Relaxed structures from a DFT study of these cases:
- bis(acetylacetonato)dicarbonylruthenium adsorbed on amorphous MoO3 with 4.1 OH per nm² (a model of molybdenum's native oxide)
- the reaction O-H* + Ru(acac)2(CO)2 → O-Ru(acac)(CO)2* + Hacac (Ru(acac)2(CO)2 = bis(acetylacetonato)dicarbonylruthenium) on amorphous MoO3 with 4.1 OH per nm² (a model of molybdenum's native oxide)
- the reaction Ru(acac)2(CO)2 → Ru(acac)2(CO)* + CO (Ru(acac)2(CO)2 = bis(acetylacetonato)dicarbonylruthenium) on amorphous MoO3 with 4.1 OH per nm² (a model of molybdenum's native oxide)

They can include metastable forms and reference structures, such as a clean host or a free molecule. Learned potentials proposed many of the starting structures, and made any amorphous part.

A slab (C12H20Mo24O81Ru), relaxed in r2SCAN+rVV10 with the first 43 atoms held:
138
Lattice="13 0 0 -6.5 11.2583 0 0 0 35" pbc="T T F"
O -2.15 4.494 6
O -0.95 9.185 7.228
O 8.567 1.091 7.396
Mo -2.117 4.834 7.626
O -1.539 6.527 7.747
O 6.435 5.624 7.984
O 9.152 5.327 8.115
O -0.499 4.086 8.322
O 10.257 3.019 8.43
O 5.812 8.746 8.506
O 2.169 2.164 8.592
O 3.189 4.625 8.637
Mo -1.074 8.255 8.609
O 0.763 7.199 8.722
Mo 8.962 1.84 8.828
O 2.924 8.847 8.979
O 7.749 3.328 9.081
Mo 7.602 5.463 9.164
O -2.623 8.65 9.317
O 4.824 2.537 9.488
Mo 2.947 3.269 9.6
O 0.022 9.267 9.84
O 9.829 0.616 9.915
O -0.38 1.605 9.936
O 7.693 7.056 9.885
Mo 1.635 8.255 9.87
Mo -0.29 3.282 9.985
O -5.095 9.765 10.029
O 7.378 1.193 10.089
Mo 6.277 8.704 10.109
O -2.503 11.09 10.23
Mo 6.331 2.698 10.397
O 1.331 3.843 10.587
O 6.424 4.612 10.554
O -1.199 6.78 10.633
O 5.244 7.024 10.683
O 5.21 9.742 10.908
Mo -3.538 9.984 10.949
O 9.081 5.018 10.977
O -1.529 3.874 11.064
O 2.178 7.141 11.236
O 3.85 4.557 11.278
O 2.118 9.838 11.312
O 3.042 2.054 11.453
Mo 9.028 0.251 11.622
O 9.077 2.45 11.707
Mo 4.91 5.756 11.886
O -2.707 8.593 11.977
O 5.977 2.443 12.056
Mo 9.672 4.04 12.279
Mo -1.507 7.232 12.258
O 7.118 8.302 12.388
O -4.083 10.9 12.35
O 10.332 0.195 12.657
O 0.163 7.733 12.772
O 7.547 0.511 12.853
O -2.137 5.747 12.933
O 0.862 2.063 13.017
Mo 2.757 1.693 13.135
O 6.101 5.077 13.089
O 3.916 6.665 13.076
Mo 1.949 7.043 13.211
O 11.112 3.121 13.489
O 4.58 0.727 13.579
O 8.616 4.397 13.621
O 1.473 5.546 13.812
O 3.348 3.073 13.889
Mo 6.293 1.173 13.983
Mo 7.055 8.372 14.125
Mo -0.515 2.288 14.239
O -1.882 7.978 14.437
O 2.189 8.139 14.507
O 6.585 2.854 14.627
O 5.644 9.255 14.697
O 7.085 6.694 14.794
O -4.521 9.125 14.815
H -2.253 10.7 14.813
O 2.156 0.74 14.887
O 11.957 0.748 14.871
Mo 6.732 4.757 14.91
H 2.836 9.471 15.022
O 6.576 0.241 15.348
O 3.297 10.31 15.323
O 0.053 3.242 15.533
O -2.454 10.365 15.711
O 5.313 4.903 15.765
H -0.819 4.709 15.86
Mo -2.438 8.379 16.019
O -1.545 5.344 16.06
O 7.997 4.653 16.23
Mo 4.842 10.463 16.27
O 10.184 2.951 16.444
O -3.563 6.812 16.412
Mo -4.389 11 16.385
O -6.143 10.709 16.61
H 8.524 7.027 16.664
Mo 9.885 4.616 16.755
H 10.624 1.501 16.996
O -1.129 8.197 17.04
O -3.814 9.279 17.314
O 10.856 0.596 17.354
O 4.774 9.188 17.352
O 2.537 0.803 17.61
O 6.919 7.259 17.78
H -3.656 9.26 18.319
O 9.904 4.773 18.429
H 0.138 1.597 18.526
C 7.08 7.853 18.755
H -1.874 10.97 18.928
H -1.128 9.433 19.346
C -0.262 1.503 19.537
H 11.795 2.039 19.612
O -5.841 10.622 19.716
O -3.632 9.146 19.83
C -1.606 10.319 19.767
C 12.602 0.055 19.892
H 0.472 1.957 20.207
H 10.564 0.254 20.419
Ru 7.412 8.699 20.362
C 4.893 10.82 20.391
H -0.909 10.852 20.408
H 2.81 8.506 20.485
C -2.855 9.938 20.494
C 4.637 9.52 20.834
O 5.463 8.549 20.931
C 7.812 7.024 21.091
C 3.242 9.154 21.251
H 2.609 10.03 21.369
O 8.055 6.007 21.553
C -3.106 10.432 21.766
H 3.273 8.585 22.18
O -5.315 9.635 22.192
H -2.328 11.044 22.198
C -4.274 10.269 22.534
H 1.306 0.338 23.911
C -4.346 10.909 23.889
H 3.064 0.187 24.148
H -4.542 10.139 24.637

A slab (C12H20Mo24O81Ru), relaxed in r2SCAN+rVV10 with the first 43 atoms held:
138
Lattice="13 0 0 -6.5 11.2583 0 0 0 35" pbc="T T F"
O -2.15 4.494 6
O -0.95 9.185 7.228
O 8.567 1.091 7.396
Mo -2.117 4.834 7.626
O -1.539 6.527 7.747
O 6.435 5.624 7.984
O 9.152 5.327 8.115
O -0.499 4.086 8.322
O 10.257 3.019 8.43
O 5.812 8.746 8.506
O 2.169 2.164 8.592
O 3.189 4.625 8.637
Mo -1.074 8.255 8.609
O 0.763 7.199 8.722
Mo 8.962 1.84 8.828
O 2.924 8.847 8.979
O 7.749 3.328 9.081
Mo 7.602 5.463 9.164
O -2.623 8.65 9.317
O 4.824 2.537 9.488
Mo 2.947 3.269 9.6
O 0.022 9.267 9.84
O 9.829 0.616 9.915
O -0.38 1.605 9.936
O 7.693 7.056 9.885
Mo 1.635 8.255 9.87
Mo -0.29 3.282 9.985
O -5.095 9.765 10.029
O 7.378 1.193 10.089
Mo 6.277 8.704 10.109
O -2.503 11.09 10.23
Mo 6.331 2.698 10.397
O 1.331 3.843 10.587
O 6.424 4.612 10.554
O -1.199 6.78 10.633
O 5.244 7.024 10.683
O 5.21 9.742 10.908
Mo -3.538 9.984 10.949
O 9.081 5.018 10.977
O -1.529 3.874 11.064
O 2.178 7.141 11.236
O 3.85 4.557 11.278
O 2.118 9.838 11.312
O 3.036 2.056 11.455
Mo 9.028 0.25 11.62
O 9.083 2.451 11.698
Mo 4.91 5.76 11.887
O -2.72 8.582 11.967
O 5.966 2.443 12.055
Mo 9.675 4.039 12.277
Mo -1.508 7.235 12.258
O -4.088 10.898 12.349
O 7.095 8.271 12.378
O 10.324 0.198 12.668
O 7.534 0.515 12.823
O 0.163 7.741 12.763
O -2.135 5.748 12.94
O 0.838 2.024 13.011
Mo 2.742 1.691 13.134
O 6.122 5.119 13.094
O 3.909 6.663 13.078
Mo 1.944 7.048 13.21
O 11.092 3.09 13.513
O 4.548 0.735 13.599
O 8.609 4.388 13.612
O 1.46 5.549 13.8
O 3.301 3.084 13.893
Mo 6.28 1.159 13.965
Mo 7.054 8.37 14.114
Mo -0.531 2.246 14.245
O -1.871 8.042 14.416
O 2.186 8.137 14.512
O 6.587 2.824 14.63
O 5.64 9.246 14.69
O -4.518 9.144 14.753
O 2.133 0.749 14.9
O 11.948 0.72 14.915
Mo 6.748 4.738 14.904
O 7.16 6.706 14.854
H -2.252 10.742 14.907
H 2.829 9.481 15.073
O 6.575 0.182 15.297
O 3.294 10.313 15.377
O 0.051 3.207 15.529
O 5.315 4.904 15.724
O -2.467 10.388 15.794
H -0.853 4.593 15.898
H 8.531 6.873 15.962
Mo -2.437 8.378 16.011
O -1.548 5.259 16.118
H 2.32 4.626 16.15
O 8.022 4.637 16.232
O -3.561 6.827 16.332
Mo 4.854 10.411 16.312
Mo -4.394 11.037 16.41
H 2.378 6.355 16.544
O -6.123 10.642 16.639
O 10.162 2.924 16.727
Mo 9.869 4.613 16.862
C 2.144 5.367 16.935
H 7.43 2.004 17.013
O -1.137 8.112 17.018
H 10.675 1.43 17.182
H 1.09 5.312 17.207
O 4.798 9.074 17.31
O -3.804 9.301 17.349
O 10.919 0.504 17.464
H 5.808 1.544 17.523
O 2.462 0.881 17.618
H -4.499 8.749 17.74
C 6.813 1.762 17.883
O 7.204 7.469 18.042
C 3.023 5.057 18.107
O 4.029 5.826 18.23
H 7.237 0.881 18.36
O 5.992 3.884 18.424
O 9.854 4.958 18.508
H 1.81 3.415 18.661
C 6.585 6.707 18.653
C 6.77 2.947 18.799
C 2.689 3.979 18.939
Ru 5.529 5.525 19.58
C 7.58 2.955 19.937
H 8.216 2.093 20.085
C 3.36 3.577 20.094
H 1.93 2 20.452
O 4.409 4.119 20.583
C 4.94 6.941 20.65
H 3.61 1.63 20.893
C 2.843 2.407 20.877
C 7.692 3.986 20.879
O 7.014 5.061 20.917
O 4.583 7.808 21.305
H 9.594 4.478 21.657
H 2.672 2.709 21.912
C 8.731 3.876 21.955
H 9.062 2.85 22.1
H 8.346 4.285 22.887

A slab (C12H20Mo24O81Ru), relaxed in r2SCAN+rVV10 with the first 43 atoms held:
138
Lattice="13 0 0 -6.5 11.2583 0 0 0 35" pbc="T T F"
O -2.15 4.494 6
O -0.95 9.185 7.228
O 8.567 1.091 7.396
Mo -2.117 4.834 7.626
O -1.539 6.527 7.747
O 6.435 5.624 7.984
O 9.152 5.327 8.115
O -0.499 4.086 8.322
O 10.257 3.019 8.43
O 5.812 8.746 8.506
O 2.169 2.164 8.592
O 3.189 4.625 8.637
Mo -1.074 8.255 8.609
O 0.763 7.199 8.722
Mo 8.962 1.84 8.828
O 2.924 8.847 8.979
O 7.749 3.328 9.081
Mo 7.602 5.463 9.164
O -2.623 8.65 9.317
O 4.824 2.537 9.488
Mo 2.947 3.269 9.6
O 0.022 9.267 9.84
O 9.829 0.616 9.915
O -0.38 1.605 9.936
O 7.693 7.056 9.885
Mo 1.635 8.255 9.87
Mo -0.29 3.282 9.985
O -5.095 9.765 10.029
O 7.378 1.193 10.089
Mo 6.277 8.704 10.109
O -2.503 11.09 10.23
Mo 6.331 2.698 10.397
O 1.331 3.843 10.587
O 6.424 4.612 10.554
O -1.199 6.78 10.633
O 5.244 7.024 10.683
O 5.21 9.742 10.908
Mo -3.538 9.984 10.949
O 9.081 5.018 10.977
O -1.529 3.874 11.064
O 2.178 7.141 11.236
O 3.85 4.557 11.278
O 2.118 9.838 11.312
O 3.038 2.054 11.45
Mo 9.026 0.251 11.622
O 9.083 2.452 11.699
Mo 4.91 5.759 11.887
O -2.708 8.591 11.983
O 5.97 2.441 12.055
Mo 9.675 4.04 12.277
Mo -1.506 7.234 12.257
O -4.091 10.899 12.345
O 7.135 8.258 12.367
O 10.327 0.198 12.664
O 7.544 0.518 12.843
O 0.158 7.751 12.768
O -2.134 5.747 12.938
O 0.842 2.027 13.016
Mo 2.752 1.695 13.131
O 6.115 5.131 13.105
O 3.901 6.658 13.081
Mo 1.94 7.025 13.198
O 11.095 3.087 13.512
O 4.551 0.736 13.606
O 8.608 4.389 13.613
O 1.428 5.507 13.713
O 3.306 3.092 13.886
Mo 6.283 1.158 13.983
Mo 7.084 8.362 14.101
Mo -0.531 2.241 14.245
O -1.881 7.998 14.465
O 2.161 8.068 14.545
O 6.571 2.824 14.638
O 5.673 9.253 14.651
O -4.491 9.129 14.762
O 2.14 0.737 14.875
O 11.944 0.709 14.912
Mo 6.743 4.737 14.908
O 7.177 6.707 14.872
H -2.236 10.707 14.93
H 2.837 9.416 15.065
O 6.566 0.19 15.327
O 3.303 10.253 15.36
O 0.048 3.203 15.528
O 5.334 4.911 15.774
O -2.464 10.364 15.818
H -0.866 4.612 15.895
H 8.521 6.842 15.933
H 2.266 4.599 15.997
Mo -2.463 8.353 16.047
O -1.579 5.264 16.091
O 8.035 4.595 16.243
H 1.241 6.035 16.309
Mo 4.866 10.395 16.282
O -3.616 6.834 16.406
Mo -4.388 11.051 16.397
O -6.116 10.662 16.631
O 10.2 2.889 16.712
C 2.064 5.424 16.676
H 2.962 6.05 16.709
Mo 9.867 4.568 16.859
O -1.182 8.082 17.082
H 10.669 1.396 17.18
O 4.869 9.034 17.258
O 10.904 0.46 17.445
O -3.826 9.319 17.384
O 2.482 0.918 17.574
H 5.558 1.223 17.592
H 6.914 2.383 17.638
H -4.518 8.807 17.817
C 1.804 4.914 18.054
C 6.17 1.858 18.235
O 2.475 3.887 18.39
H 0.333 6.399 18.407
H 6.498 4.467 18.522
O 9.857 4.896 18.51
H 6.683 1.196 18.936
C 0.883 5.59 18.868
C 5.28 2.798 18.991
C 5.6 4.161 19.041
H 4.832 7.176 19.155
H 6.486 6.589 19.42
O 4.296 2.232 19.568
C 4.921 5.147 19.77
C 5.462 6.545 19.788
O 0.908 0.848 20.117
C 1.594 1.762 20.174
C 0.578 5.298 20.2
Ru 2.706 3.258 20.325
H -0.824 6.929 20.311
O 3.85 4.974 20.435
H 5.41 6.947 20.8
O 1.14 4.416 20.934
C -0.527 6.051 20.878
H -1.393 5.391 20.972
H -0.218 6.335 21.884
C 3.07 2.754 22.089
O 3.282 2.453 23.172

A slab (C12H20Mo24O81Ru), relaxed in r2SCAN+rVV10 with the first 43 atoms held:
138
Lattice="13 0 0 -6.5 11.2583 0 0 0 35" pbc="T T F"
O -2.15 4.494 6
O -0.95 9.185 7.228
O 8.567 1.091 7.396
Mo -2.117 4.834 7.626
O -1.539 6.527 7.747
O 6.435 5.624 7.984
O 9.152 5.327 8.115
O -0.499 4.086 8.322
O 10.257 3.019 8.43
O 5.812 8.746 8.506
O 2.169 2.164 8.592
O 3.189 4.625 8.637
Mo -1.074 8.255 8.609
O 0.763 7.199 8.722
Mo 8.962 1.84 8.828
O 2.924 8.847 8.979
O 7.749 3.328 9.081
Mo 7.602 5.463 9.164
O -2.623 8.65 9.317
O 4.824 2.537 9.488
Mo 2.947 3.269 9.6
O 0.022 9.267 9.84
O 9.829 0.616 9.915
O -0.38 1.605 9.936
O 7.693 7.056 9.885
Mo 1.635 8.255 9.87
Mo -0.29 3.282 9.985
O -5.095 9.765 10.029
O 7.378 1.193 10.089
Mo 6.277 8.704 10.109
O -2.503 11.09 10.23
Mo 6.331 2.698 10.397
O 1.331 3.843 10.587
O 6.424 4.612 10.554
O -1.199 6.78 10.633
O 5.244 7.024 10.683
O 5.21 9.742 10.908
Mo -3.538 9.984 10.949
O 9.081 5.018 10.977
O -1.529 3.874 11.064
O 2.178 7.141 11.236
O 3.85 4.557 11.278
O 2.118 9.838 11.312
O 3.033 2.051 11.444
Mo 9.03 0.25 11.621
O 9.074 2.449 11.708
Mo 4.909 5.759 11.886
O -2.714 8.59 11.972
O 5.979 2.446 12.056
Mo 9.668 4.04 12.282
Mo -1.51 7.234 12.259
O -4.094 10.897 12.346
O 7.113 8.264 12.393
O 10.335 0.197 12.655
O 7.544 0.502 12.85
O 0.159 7.735 12.775
O -2.145 5.751 12.935
O 0.847 2.07 13.002
Mo 2.737 1.687 13.126
O 6.106 5.102 13.107
O 3.921 6.673 13.071
Mo 1.951 7.07 13.215
O 4.576 0.711 13.549
O 11.1 3.129 13.498
O 8.602 4.399 13.616
O 3.346 3.055 13.888
O 1.492 5.584 13.853
Mo 6.278 1.15 13.971
Mo 7.033 8.361 14.128
Mo -0.519 2.296 14.24
O -1.898 8.001 14.43
O 2.21 8.194 14.48
O 6.559 2.835 14.626
O 5.628 9.261 14.658
O 2.139 0.717 14.847
O -4.542 9.105 14.839
H -2.265 10.663 14.778
O 11.957 0.767 14.893
Mo 6.716 4.719 14.911
O 7.087 6.699 14.867
H 2.853 9.554 15.021
O 6.551 0.219 15.339
O 3.307 10.391 15.319
O 0.07 3.259 15.516
O -2.468 10.35 15.682
O 5.309 4.891 15.783
H -0.793 4.678 15.917
Mo -2.486 8.354 16.016
O -1.526 5.312 16.107
H 8.468 6.858 16.065
O 7.998 4.612 16.211
O -3.601 6.776 16.349
Mo 4.848 10.471 16.295
Mo -4.399 10.987 16.358
O 10.188 2.923 16.479
O -6.152 10.683 16.597
Mo 9.891 4.59 16.769
O -1.197 8.114 17.046
H 10.663 1.469 17.115
O 4.75 9.118 17.267
O -3.797 9.319 17.345
O 10.888 0.555 17.444
H 6.76 7.433 17.515
O 2.521 0.812 17.564
H -1.477 11.053 18.011
H 7.139 5.873 18.317
H -3.541 9.551 18.308
O 9.879 4.758 18.441
C 6.729 6.872 18.45
H 5.673 6.791 18.717
H -0.858 9.65 18.867
C -1.137 10.699 18.988
H 6.239 0.012 19.282
O 0.177 1.291 19.508
C 7.448 7.64 19.518
O 7.188 8.89 19.52
O -3.319 10.161 19.71
C 0.671 0.393 20.016
C -2.241 10.817 19.987
H 8.438 5.902 20.194
C 8.295 6.953 20.393
Ru -5.053 10.196 20.898
C 4.454 0.323 21.13
H 5.424 0.788 21.224
C -4.006 7.486 21.481
H -3.07 5.581 21.884
O -4.052 8.694 21.884
C 6.433 10.073 21.949
C 3.555 0.557 22.186
O 2.359 0.15 22.279
C -3.108 6.592 22.283
H -2.102 7.017 22.293
O 5.492 9.989 22.598
H 5.051 1.691 23.264
H -3.454 6.568 23.318
C 4.01 1.389 23.351
H 3.38 2.278 23.422
H 3.868 0.821 24.271

A slab (C12H20Mo24O81Ru), relaxed in r2SCAN+rVV10 with the first 43 atoms held:
138
Lattice="13 0 0 -6.5 11.2583 0 0 0 35" pbc="T T F"
O -2.15 4.494 6
O -0.95 9.185 7.228
O 8.567 1.091 7.396
Mo -2.117 4.834 7.626
O -1.539 6.527 7.747
O 6.435 5.624 7.984
O 9.152 5.327 8.115
O -0.499 4.086 8.322
O 10.257 3.019 8.43
O 5.812 8.746 8.506
O 2.169 2.164 8.592
O 3.189 4.625 8.637
Mo -1.074 8.255 8.609
O 0.763 7.199 8.722
Mo 8.962 1.84 8.828
O 2.924 8.847 8.979
O 7.749 3.328 9.081
Mo 7.602 5.463 9.164
O -2.623 8.65 9.317
O 4.824 2.537 9.488
Mo 2.947 3.269 9.6
O 0.022 9.267 9.84
O 9.829 0.616 9.915
O -0.38 1.605 9.936
O 7.693 7.056 9.885
Mo 1.635 8.255 9.87
Mo -0.29 3.282 9.985
O -5.095 9.765 10.029
O 7.378 1.193 10.089
Mo 6.277 8.704 10.109
O -2.503 11.09 10.23
Mo 6.331 2.698 10.397
O 1.331 3.843 10.587
O 6.424 4.612 10.554
O -1.199 6.78 10.633
O 5.244 7.024 10.683
O 5.21 9.742 10.908
Mo -3.538 9.984 10.949
O 9.081 5.018 10.977
O -1.529 3.874 11.064
O 2.178 7.141 11.236
O 3.85 4.557 11.278
O 2.118 9.838 11.312
O 3.042 2.055 11.456
Mo 9.017 0.253 11.62
O 9.07 2.455 11.708
Mo 4.914 5.757 11.885
O -2.716 8.587 11.972
O 5.961 2.438 12.051
Mo 9.677 4.041 12.277
Mo -1.504 7.238 12.257
O -4.086 10.898 12.349
O 7.106 8.25 12.363
O 10.316 0.207 12.665
O 7.521 0.505 12.829
O 0.165 7.739 12.768
O -2.129 5.754 12.94
O 0.843 2.029 13
Mo 2.75 1.694 13.135
O 6.123 5.121 13.099
O 3.915 6.667 13.075
Mo 1.955 7.051 13.206
O 11.102 3.095 13.502
O 4.545 0.734 13.632
O 8.625 4.411 13.617
O 1.473 5.552 13.804
O 3.303 3.088 13.89
Mo 6.285 1.148 13.992
Mo 7.046 8.364 14.097
Mo -0.52 2.258 14.239
O -1.876 8.046 14.435
O 2.186 8.147 14.504
O 6.626 2.825 14.61
O 5.629 9.253 14.64
O -4.526 9.134 14.745
O 11.954 0.734 14.919
O 2.102 0.755 14.897
Mo 6.747 4.724 14.902
O 7.141 6.711 14.87
H -2.268 10.772 14.948
H 2.807 9.5 15.021
O 6.592 0.173 15.319
O 3.276 10.335 15.318
O 0.07 3.239 15.502
O 5.326 4.88 15.748
H -0.848 4.641 15.832
O -2.509 10.395 15.82
H 8.518 6.847 15.892
O -1.571 5.285 16.021
Mo -2.482 8.386 16.013
O 8.029 4.618 16.226
H 1.492 5.873 16.167
O -3.604 6.834 16.338
Mo 4.825 10.414 16.268
Mo -4.438 11.043 16.402
O 10.212 2.913 16.644
O 6.84 10.61 16.62
Mo 9.883 4.591 16.801
O 5.003 2.082 16.975
O -1.21 8.133 17.06
H 10.672 1.417 17.155
C 1.437 6.216 17.205
O 4.759 9.053 17.239
H 2.051 7.113 17.286
O 10.899 0.488 17.443
H 0.4 6.444 17.433
O -3.864 9.302 17.36
O 2.36 0.89 17.619
H 6.749 7.193 17.574
H -4.557 8.762 17.76
C 4.737 2.728 17.887
C 1.99 5.14 18.079
O 3.259 5.116 18.161
H 0.059 4.399 18.535
O 9.922 4.913 18.453
C 6.972 7.13 18.643
C 1.116 4.24 18.703
H 7.935 6.631 18.767
O 5.867 5.095 18.884
H 7 8.134 19.07
Ru 4.319 3.818 19.331
C 5.892 6.302 19.287
H 0.365 1.33 19.368
C 1.465 3.136 19.487
O 2.64 2.769 19.818
H -0.602 2.702 19.933
C 0.377 2.231 19.987
C 5.061 6.902 20.236
C 5.361 2.74 20.449
H 5.239 7.947 20.445
O 3.691 5.061 20.853
H 0.592 1.925 21.011
C 4.05 6.273 20.974
O 5.992 2.069 21.128
H 2.241 7.068 21.74
C 3.299 7.052 22.012
H 3.662 8.072 22.111
H 3.373 6.539 22.972

A slab (C12H20Mo24O81Ru), relaxed in r2SCAN+rVV10 with the first 43 atoms held:
138
Lattice="13 0 0 -6.5 11.2583 0 0 0 35" pbc="T T F"
O -2.15 4.494 6
O -0.95 9.185 7.228
O 8.567 1.091 7.396
Mo -2.117 4.834 7.626
O -1.539 6.527 7.747
O 6.435 5.624 7.984
O 9.152 5.327 8.115
O -0.499 4.086 8.322
O 10.257 3.019 8.43
O 5.812 8.746 8.506
O 2.169 2.164 8.592
O 3.189 4.625 8.637
Mo -1.074 8.255 8.609
O 0.763 7.199 8.722
Mo 8.962 1.84 8.828
O 2.924 8.847 8.979
O 7.749 3.328 9.081
Mo 7.602 5.463 9.164
O -2.623 8.65 9.317
O 4.824 2.537 9.488
Mo 2.947 3.269 9.6
O 0.022 9.267 9.84
O 9.829 0.616 9.915
O -0.38 1.605 9.936
O 7.693 7.056 9.885
Mo 1.635 8.255 9.87
Mo -0.29 3.282 9.985
O -5.095 9.765 10.029
O 7.378 1.193 10.089
Mo 6.277 8.704 10.109
O -2.503 11.09 10.23
Mo 6.331 2.698 10.397
O 1.331 3.843 10.587
O 6.424 4.612 10.554
O -1.199 6.78 10.633
O 5.244 7.024 10.683
O 5.21 9.742 10.908
Mo -3.538 9.984 10.949
O 9.081 5.018 10.977
O -1.529 3.874 11.064
O 2.178 7.141 11.236
O 3.85 4.557 11.278
O 2.118 9.838 11.312
O 3.044 2.058 11.465
Mo 9.026 0.252 11.623
O 9.092 2.451 11.691
Mo 4.907 5.761 11.888
O -2.71 8.591 11.981
O 5.972 2.439 12.055
Mo 9.683 4.038 12.271
Mo -1.507 7.235 12.257
O 7.163 8.272 12.338
O -4.085 10.9 12.35
O 10.336 0.2 12.653
O 0.158 7.754 12.761
O 7.556 0.532 12.858
O -2.137 5.749 12.939
O 0.848 2.001 13.018
Mo 2.758 1.685 13.142
O 6.13 5.147 13.087
O 3.89 6.648 13.087
Mo 1.93 7.014 13.198
O 11.113 3.089 13.507
O 4.551 0.732 13.618
O 8.615 4.375 13.61
O 1.407 5.499 13.712
O 3.302 3.083 13.907
Mo 6.283 1.169 13.991
Mo 7.109 8.368 14.073
Mo -0.523 2.231 14.245
O -1.872 8.011 14.461
O 2.144 8.057 14.546
O 6.527 2.843 14.645
O 5.666 9.215 14.616
O -4.491 9.173 14.738
O 7.257 6.714 14.828
O 11.945 0.699 14.9
O 2.147 0.754 14.927
Mo 6.772 4.752 14.891
H 2.806 9.404 15.015
H -2.235 10.71 14.973
O 6.566 0.212 15.342
O 3.287 10.245 15.28
O 0.079 3.186 15.525
O 5.37 5.022 15.747
H 2.461 4.862 15.796
H -0.827 4.61 15.856
H 8.562 6.821 15.905
O -2.469 10.36 15.856
O -1.548 5.251 16.055
Mo -2.441 8.342 16.054
O 8.059 4.585 16.223
Mo 4.833 10.352 16.232
O -3.578 6.806 16.389
Mo -4.421 11.004 16.408
H 3.003 6.392 16.516
O 10.231 2.864 16.611
O 6.851 10.599 16.604
H 3.752 3.194 16.683
C 2.427 5.479 16.689
Mo 9.897 4.54 16.807
H 1.399 5.786 16.899
H 10.654 1.35 17.11
O -1.153 8.075 17.078
O 4.796 8.991 17.202
H 5.11 1.413 17.252
O 10.869 0.419 17.402
O -3.847 9.257 17.369
O 2.397 0.813 17.657
C 3.696 3.572 17.694
H -4.528 8.719 17.789
C 2.992 4.772 17.873
H 0.033 2.499 18.043
C 5.344 1.776 18.25
H 6.377 2.137 18.254
O 9.914 4.814 18.47
C 4.435 2.892 18.669
H 5.28 0.956 18.964
O 2.813 5.355 18.991
C -0.271 2.454 19.095
H -1.34 2.644 19.161
H -0.039 1.451 19.451
O 4.466 3.155 19.917
C 0.528 3.469 19.853
H -1.092 4.836 19.895
O 1.724 3.127 20.123
C -0.064 4.693 20.195
H 0.092 7.767 20.734
Ru 3.149 4.445 20.794
C 0.516 5.708 20.966
H -1.35 6.788 21.066
C 4.495 5.646 21.288
C -0.297 6.92 21.305
O 1.7 5.723 21.441
O 5.31 6.389 21.591
H -0.179 7.161 22.362
C 3.334 3.592 22.45
O 3.458 3.064 23.457

A slab (C7H12Mo24O79Ru), relaxed in r2SCAN+rVV10 with the first 43 atoms held:
123
Lattice="13 0 0 -6.5 11.2583 0 0 0 35" pbc="T T F"
O -2.151 4.494 6
O -0.95 9.185 7.228
O 8.567 1.091 7.396
Mo -2.117 4.834 7.626
O -1.539 6.527 7.747
O 6.435 5.624 7.984
O 9.152 5.327 8.115
O -0.499 4.087 8.322
O 10.257 3.019 8.429
O 5.813 8.746 8.506
O 2.169 2.164 8.592
O 3.189 4.625 8.637
Mo -1.074 8.255 8.609
O 0.763 7.199 8.722
Mo 8.963 1.84 8.828
O 2.924 8.847 8.979
O 7.749 3.328 9.081
Mo 7.602 5.463 9.164
O -2.623 8.65 9.317
O 4.824 2.537 9.488
Mo 2.947 3.269 9.6
O 0.022 9.267 9.84
O 9.829 0.616 9.915
O -0.38 1.605 9.936
O 7.693 7.056 9.885
Mo 1.635 8.255 9.87
Mo -0.291 3.282 9.985
O -5.095 9.765 10.029
O 7.378 1.193 10.089
Mo 6.277 8.704 10.109
O -2.503 11.09 10.23
Mo 6.331 2.698 10.397
O 1.331 3.843 10.587
O 6.424 4.612 10.554
O -1.199 6.78 10.633
O 5.244 7.024 10.683
O 5.21 9.742 10.908
Mo -3.538 9.984 10.949
O 9.081 5.018 10.977
O -1.529 3.874 11.064
O 2.178 7.141 11.236
O 3.85 4.557 11.278
O 2.118 9.838 11.312
O 3.055 2.054 11.438
Mo 9.029 0.25 11.62
O 9.085 2.449 11.701
Mo 4.907 5.762 11.881
O -2.707 8.591 11.979
O 5.981 2.447 12.059
Mo 9.671 4.04 12.283
Mo -1.511 7.226 12.259
O 7.138 8.297 12.334
O -4.083 10.918 12.34
O 10.331 0.188 12.655
O 0.156 7.72 12.776
O 7.55 0.518 12.859
O -2.138 5.736 12.939
Mo 2.791 1.714 13.128
O 0.919 2.171 13.051
O 6.137 5.129 13.08
O 3.917 6.657 13.076
Mo 1.944 7.032 13.216
O 11.091 3.07 13.524
O 4.598 0.69 13.586
O 8.603 4.376 13.619
O 1.48 5.531 13.821
O 3.452 3.075 13.86
Mo 6.296 1.172 13.988
Mo 7.087 8.385 14.073
Mo -0.506 2.254 14.242
O -1.885 7.985 14.436
O 2.193 8.125 14.503
O 6.544 2.87 14.639
O 5.658 9.199 14.642
O 12.061 0.64 14.728
O 7.218 6.704 14.798
O -4.503 9.171 14.755
O 2.198 0.774 14.866
Mo 6.712 4.755 14.887
H -2.206 10.695 14.902
H 2.886 9.519 15.049
O 6.595 0.26 15.362
O 3.278 10.373 15.358
O -0.07 3.112 15.655
O 5.272 4.996 15.682
H 8.534 6.833 15.761
O -2.428 10.354 15.793
Mo -2.47 8.352 16.015
H -1.069 4.31 16.265
O 7.917 4.668 16.278
O -3.651 6.848 16.325
Mo 4.872 10.51 16.269
O -1.741 5.019 16.434
Mo -4.345 11.067 16.381
O -6.068 10.731 16.613
O -1.213 8.023 17.058
Mo 9.612 4.748 17.214
O 10.976 0.629 17.26
O 4.863 9.18 17.302
O -3.821 9.318 17.365
O 2.569 0.906 17.579
O 9.65 3.051 17.597
H -4.541 8.792 17.729
H 1.337 3.446 17.933
O 9.525 5.488 18.72
O 7.664 0.042 18.831
O -1.034 2.721 18.823
C 8.631 0.644 18.856
Ru 10.24 1.629 18.908
C 1.222 3.283 19.007
C 0.105 2.313 19.225
H 2.163 2.927 19.415
H 0.952 4.242 19.452
C 0.349 1.069 19.819
O 11.133 0.16 19.966
C 12.403 0.094 20.132
H 1.378 0.84 20.055
H 6.055 9.244 20.05
C 9.653 2.524 20.422
C 6.346 10.05 20.729
H -5.581 10.022 20.899
O 9.297 3.051 21.372
H 5.82 9.879 21.669
